Relaxed structures from a DFT study of the gas-phase ligand exchange Ir(acac)(CO)2 + Al(C2H5)3 → Ir(C2H5)(CO)2 + Al(C2H5)2(acac); acac: acetylacetonate

They can include metastable forms and fragments. Learned potentials proposed many of the starting structures.

A free molecule (4 C, 5 H, 1 Ir and 2 O atoms, singlet), relaxed in ωB97X-D3(BJ):
12
pbc="F F F"
Ir -0.55 0.456 0.103
C 1.391 -0.28 0.127
H 2.109 0.237 -0.522
H 1.812 -0.492 1.118
C 0.666 -1.421 -0.511
H 0.918 -1.624 -1.561
H -0.525 -1.229 -0.642
H 0.622 -2.35 0.073
C -2.429 0.671 -0.142
O -3.557 0.782 -0.297
C -0.312 2.113 0.884
O -0.145 3.137 1.37

A free molecule (1 Al, 9 C, 17 H and 2 O atoms, singlet), relaxed in ωB97X-D3(BJ):
29
pbc="F F F"
Al -0.063 1.135 -0.575
C -1.605 1.479 -1.732
H -1.259 1.731 -2.752
H -2.145 2.379 -1.381
C -2.569 0.283 -1.788
H -3.444 0.458 -2.438
H -2.065 -0.623 -2.167
H -2.959 0.032 -0.786
C 1.398 2.39 -0.222
H 0.993 3.33 0.196
H 1.88 2.682 -1.173
C 2.449 1.805 0.736
H 2.003 1.536 1.709
H 2.897 0.882 0.328
H 3.282 2.498 0.947
C 1.371 -2.736 -1.06
H 1.347 -3.643 -0.444
H 0.886 -2.932 -2.029
H 2.416 -2.457 -1.269
C 0.683 -1.573 -0.401
O 0.678 -0.485 -1.071
C 0.097 -1.716 0.868
H 0.153 -2.686 1.36
C -0.562 -0.666 1.529
C -1.172 -0.883 2.886
H -2.246 -0.647 2.833
H -0.718 -0.174 3.596
H -1.037 -1.909 3.25
O -0.69 0.511 1.05

The reactants' complex (1 Al, 13 C, 22 H, 1 Ir and 4 O atoms, singlet), relaxed in ωB97X-D3(BJ):
41
pbc="F F F"
Ir 0.055 -2.025 -1.271
C -1.619 -0.192 2.224
H -1.34 0.871 2.219
H -1.704 -0.545 3.259
H -2.592 -0.273 1.717
C -0.607 -0.982 1.454
O -0.465 -0.632 0.191
C 0.13 -1.982 2.049
H -0.014 -2.145 3.116
C 1.18 -2.702 1.407
C 2.198 -3.418 2.251
H 1.787 -3.707 3.227
H 2.582 -4.296 1.716
H 3.039 -2.727 2.426
O 1.346 -2.772 0.158
C -1.185 -1.402 -2.497
O -1.973 -1.053 -3.246
C 0.572 -3.307 -2.486
O 0.904 -4.113 -3.226
Al -0.542 1.278 -0.449
C 0.361 2.293 1.008
H -0.353 2.75 1.72
H 0.798 3.159 0.472
C 1.486 1.591 1.786
H 1.098 0.812 2.465
H 2.075 2.282 2.415
H 2.198 1.086 1.111
C -2.494 1.502 -0.72
H -2.954 1.947 0.183
H -2.982 0.515 -0.836
C -2.822 2.373 -1.944
H -3.906 2.517 -2.1
H -2.375 3.379 -1.857
H -2.418 1.931 -2.87
C 0.561 1.33 -2.095
H 0.504 2.402 -2.378
H 0.12 0.804 -2.959
C 2.04 0.943 -1.945
H 2.531 1.53 -1.152
H 2.625 1.099 -2.869
H 2.156 -0.121 -1.672
